Relaxed surfaces of Ga2CuRh (P4222)

Miller indices refer to the conventional cell with roughly a = 5.1 Å, c = 8.1 Å. A slab's termination, or an adsorbate's site, needn't be the most stable one. Unless it was free, the lattice is the bulk crystal's, which may come from another functional.

A (101) slab (12 Cu, 24 Ga and 12 Rh atoms), relaxed in r2SCAN+rVV10 with the first 16 atoms held:
48
Lattice="5.108 0 0 0 9.6311 0 0 0 25.5386" pbc="T T F"
Ga 3.611 0.567 11.5
Rh 1.073 5.374 11.514
Ga 0 2.858 11.687
Cu 2.554 2.858 11.687
Ga 0 7.674 11.687
Ga 2.554 7.674 11.687
Rh 1.073 0.343 11.859
Ga 3.611 5.15 11.873
Ga 1.497 4.028 13.666
Rh 4.034 8.835 13.679
Ga 0 1.504 13.852
Cu 2.554 1.504 13.852
Cu 0 6.319 13.852
Cu 2.554 6.319 13.852
Rh 4.034 3.804 14.024
Ga 1.497 8.611 14.038
Ga 0.095 5.555 7.005
Ga 2.404 0.675 7.152
Ga 3.591 3.284 7.241
Ga 4.959 0.652 7.324
Cu 2.565 5.512 7.321
Ga 3.632 7.784 7.397
Rh 1.088 7.984 7.362
Rh 1.062 2.954 7.596
Ga 1.494 6.628 9.32
Ga 5.095 4.266 9.433
Rh 4.091 1.924 9.46
Cu 2.554 4.191 9.528
Cu 0.007 9.025 9.533
Cu 2.6 8.972 9.482
Ga 1.549 1.602 9.651
Rh 4.019 6.531 9.769
Rh 1.054 2.661 15.821
Ga 3.664 7.518 15.798
Cu 2.596 0.174 15.987
Ga 2.515 4.988 16.006
Ga 5.1 4.972 16.032
Ga 0.125 0.141 16.119
Ga 3.575 2.454 16.161
Rh 1.118 7.287 16.207
Rh 3.881 6.14 17.87
Rh 4.159 1.118 18.121
Cu 2.466 8.531 18.118
Cu 0.038 3.617 18.168
Cu 2.641 3.687 18.166
Ga 1.628 1.399 18.262
Ga 4.935 8.365 18.401
Ga 1.347 5.874 18.468

A (001) slab (8 Cu, 16 Ga and 8 Rh atoms), relaxed in r2SCAN+rVV10 with the first 16 atoms held:
32
Lattice="5.108 0 0 0 5.108 0 0 0 28.6286" pbc="T T F"
Rh 1.073 1.073 11.252
Ga 3.611 1.497 11.252
Ga 1.497 3.611 11.252
Rh 4.034 4.034 11.252
Ga 0 0 13.294
Cu 2.554 0 13.294
Ga 0 2.554 13.294
Cu 2.554 2.554 13.294
Rh 4.034 1.073 15.335
Ga 1.497 1.497 15.335
Ga 3.611 3.611 15.335
Rh 1.073 4.034 15.335
Ga 0 0 17.376
Ga 2.554 0 17.376
Cu 0 2.554 17.376
Cu 2.554 2.554 17.376
Ga 1.311 1.547 7.075
Ga 3.797 3.561 7.075
Rh 3.876 0.998 7.306
Rh 1.232 4.11 7.306
Ga 0 0 9.213
Ga 2.554 0 9.208
Cu 0 2.554 9.194
Cu 2.554 2.554 9.168
Rh 1.204 0.96 19.373
Ga 3.793 1.614 19.435
Ga 1.315 3.494 19.435
Rh 3.904 4.148 19.373
Cu 2.554 0 21.362
Cu 2.554 2.554 21.368
Ga 0 0 21.518
Ga 0 2.554 21.874

A (111) slab (16 Cu, 32 Ga and 16 Rh atoms), relaxed in r2SCAN+rVV10 with the first 20 atoms held:
64
Lattice="7.2237 0 0 3.6119 8.9282 0 0 0 27.5525" pbc="T T F"
Rh 3.612 7.258 11.861
Rh 1.518 2.678 12.125
Rh 5.706 2.678 12.125
Rh 7.224 7.026 12.388
Ga 1.806 0.081 12.95
Cu 5.418 0.081 12.95
Cu 3.612 4.545 12.95
Ga 7.224 4.545 12.95
Ga 3.612 2.073 13.492
Ga 5.107 6.411 13.776
Ga 9.34 6.411 13.776
Ga 7.224 1.822 14.06
Cu 1.806 3.814 14.602
Ga 5.418 3.814 14.602
Cu 3.612 8.278 14.602
Ga 7.224 8.278 14.602
Rh 7.224 5.797 15.165
Rh 2.094 1.217 15.428
Rh 5.13 1.217 15.428
Rh 3.612 5.564 15.691
Ga 1.606 0.251 7.442
Ga 7.363 4.62 7.558
Ga 5.869 6.619 7.845
Cu 7.558 2.241 8.032
Ga 3.293 2.277 7.951
Cu 8.817 6.666 8.172
Rh 5.179 3.947 8.724
Rh 7.269 8.642 8.663
Ga 5.488 1.346 8.783
Rh 2.053 4.082 9.043
Rh 3.553 8.441 9.084
Ga 3.713 5.939 9.167
Cu 1.83 1.409 9.814
Cu 7.242 5.915 9.857
Ga 7.121 3.454 10.215
Ga 5.677 7.787 10.435
Ga 8.751 7.89 10.519
Ga 3.737 3.156 10.684
Ga 7.092 0.819 11.227
Cu 5.313 5.246 11.231
Cu 3.66 0.765 11.317
Ga 9.202 5.264 11.271
Cu 7.231 3.102 16.245
Ga 3.578 3.093 16.29
Ga 9.151 7.517 16.287
Cu 5.325 7.555 16.299
Ga 7.25 0.605 16.793
Ga 8.76 4.927 17.106
Ga 5.701 5.024 17.067
Ga 3.557 0.378 17.325
Cu 7.221 6.875 17.729
Cu 5.418 2.407 17.844
Ga 1.721 2.341 17.985
Ga 3.651 6.85 18.345
Rh 3.679 4.369 18.471
Rh 9.252 8.712 18.585
Rh 5.136 8.795 18.734
Rh 7.152 4.095 18.907
Cu 3.646 1.782 19.42
Cu 8.763 6.157 19.456
Ga 6.985 1.608 19.574
Ga 5.743 6.01 19.649
Ga 7.248 8.22 19.949
Ga 2.022 3.79 20.189

A (100) slab (12 Cu, 24 Ga and 12 Rh atoms), relaxed in r2SCAN+rVV10 with the first 20 atoms held:
48
Lattice="5.108 0 0 0 8.1649 0 0 0 29.6639" pbc="T T F"
Ga 0 0 12.278
Cu 2.554 0 12.278
Ga 0 4.082 12.278
Ga 2.554 4.082 12.278
Rh 1.073 2.041 13.351
Rh 4.034 6.124 13.351
Ga 3.611 2.041 13.775
Ga 1.497 6.124 13.775
Ga 0 0 14.832
Cu 2.554 0 14.832
Cu 0 4.082 14.832
Cu 2.554 4.082 14.832
Ga 1.497 2.041 15.889
Ga 3.611 6.124 15.889
Rh 4.034 2.041 16.312
Rh 1.073 6.124 16.312
Ga 0 0 17.386
Cu 2.554 0 17.386
Ga 0 4.082 17.386
Ga 2.554 4.082 17.386
Ga 0 0 7.168
Cu 2.554 0 7.435
Ga 3.539 2.234 8.445
Ga 1.569 5.931 8.445
Rh 0.99 1.898 8.452
Rh 4.118 6.267 8.452
Cu 0 4.082 9.559
Ga 0 0 9.746
Cu 2.554 4.082 9.699
Cu 2.554 0 9.831
Ga 1.565 2.06 10.827
Ga 3.543 6.105 10.827
Rh 4.091 2.04 11.2
Rh 1.017 6.125 11.2
Rh 1.12 2.079 18.362
Rh 3.988 6.086 18.362
Ga 3.675 1.831 18.895
Ga 1.433 6.334 18.895
Cu 0 4.082 19.833
Cu 2.554 4.082 19.791
Cu 2.554 0 20.165
Ga 1.431 2.148 20.945
Ga 3.677 6.017 20.945
Ga 0 0 21.226
Rh 3.951 2.155 21.299
Rh 1.157 6.01 21.299
Ga 0 4.082 22.407
Ga 2.554 4.082 22.409

A (001) slab (4 Cu, 8 Ga and 4 Rh atoms), relaxed in RPBE with the first 8 atoms held:
16
Lattice="5.2294 0 0 0 5.2294 0 0 0 20.6268" pbc="T T F"
Ga 0 0 9.266
Ga 2.615 0 9.266
Cu 0 2.615 9.266
Cu 2.615 2.615 9.266
Rh 1.096 1.096 11.361
Ga 3.699 1.531 11.361
Ga 1.531 3.699 11.361
Rh 4.133 4.133 11.361
Ga 1.325 1.58 7.068
Ga 3.905 3.65 7.068
Rh 3.947 1.019 7.33
Rh 1.282 4.21 7.33
Cu 2.615 0 13.327
Cu 2.615 2.615 13.412
Ga 0 0 13.533
Ga 0 2.615 13.811

A (001) slab (4 Cu, 8 Ga and 4 Rh atoms), relaxed in RPBE with the first 8 atoms held:
16
Lattice="5.2294 0 0 0 5.2294 0 0 0 20.6268" pbc="T T F"
Ga 1.325 1.58 5.818
Ga 3.905 3.65 5.818
Rh 3.947 1.019 6.08
Rh 1.282 4.21 6.08
Ga 0 0 8.016
Ga 2.615 0 8.016
Cu 0 2.615 8.016
Cu 2.615 2.615 8.016
Rh 1.25 0.96 10.064
Ga 3.902 1.682 10.126
Ga 1.328 3.548 10.126
Rh 3.979 4.269 10.064
Cu 2.615 0 12.113
Cu 2.615 2.615 12.122
Ga 0 0 12.214
Ga 0 2.615 12.773

A (001) slab (4 Cu, 8 Ga and 4 Rh atoms), relaxed in RPBE with the first 8 atoms held:
16
Lattice="5.2294 0 0 0 5.2294 0 0 0 20.6268" pbc="T T F"
Ga 0 2.615 5.566
Ga 0 0 5.844
Cu 2.615 2.615 5.965
Cu 2.615 0 6.05
Rh 1.096 1.096 8.016
Ga 3.699 1.531 8.016
Ga 1.531 3.699 8.016
Rh 4.133 4.133 8.016
Ga 0 0 10.09
Ga 2.615 0 10.098
Cu 0 2.615 10.124
Cu 2.615 2.615 10.161
Rh 3.954 1.01 12.043
Rh 1.275 4.219 12.043
Ga 1.325 1.578 12.312
Ga 3.905 3.652 12.312

A (001) slab with H added as an adsorbate (4 Cu, 8 Ga, 1 H and 4 Rh atoms), relaxed in RPBE with the first 8 atoms held:
17
Lattice="5.2294 0 0 0 5.2294 0 0 0 20.6268" pbc="T T F"
Ga 0 2.615 5.566
Ga 0 0 5.844
Cu 2.615 2.615 5.965
Cu 2.615 0 6.05
Rh 1.096 1.096 8.016
Ga 3.699 1.531 8.016
Ga 1.531 3.699 8.016
Rh 4.133 4.133 8.016
Ga 2.616 0.01 10.101
Ga 5.207 0.012 10.104
Cu 5.216 2.614 10.121
Cu 2.605 2.613 10.155
Rh 1.278 4.218 12.011
Rh 3.927 1.067 12.168
Ga 1.311 1.574 12.356
Ga 3.901 3.653 12.357
H 3.966 1.051 13.776

A (001) slab with H added as an adsorbate (4 Cu, 8 Ga, 1 H and 4 Rh atoms), relaxed in RPBE with the first 8 atoms held:
17
Lattice="5.2294 0 0 0 5.2294 0 0 0 20.6268" pbc="T T F"
Ga 0 2.615 5.566
Ga 0 0 5.844
Cu 2.615 2.615 5.965
Cu 2.615 0 6.05
Rh 1.096 1.096 8.016
Ga 3.699 1.531 8.016
Ga 1.531 3.699 8.016
Rh 4.133 4.133 8.016
Ga 2.614 0.003 10.148
Ga 5.227 0 10.055
Cu 0.003 2.615 10.131
Cu 2.618 2.618 10.128
Rh 4.083 0.965 12.103
Rh 1.145 4.275 12.106
Ga 1.479 1.679 12.338
Ga 3.759 3.561 12.344
H 0.014 0.013 13.147

A (001) slab with H added as an adsorbate (4 Cu, 8 Ga, 1 H and 4 Rh atoms), relaxed in RPBE with the first 8 atoms held:
17
Lattice="5.2294 0 0 0 5.2294 0 0 0 20.6268" pbc="T T F"
Ga 1.325 1.58 5.818
Ga 3.905 3.65 5.818
Rh 3.947 1.019 6.08
Rh 1.282 4.21 6.08
Ga 0 0 8.016
Ga 2.615 0 8.016
Cu 0 2.615 8.016
Cu 2.615 2.615 8.016
Rh 1.244 0.919 10.055
Ga 3.917 1.729 10.121
Ga 1.426 3.519 10.109
Rh 3.952 4.322 10.088
Cu 2.868 0.402 12.195
Ga 0.147 4.869 12.249
Cu 3.386 3.008 12.399
Ga 0.889 2.223 12.626
H 3.086 1.667 13.314
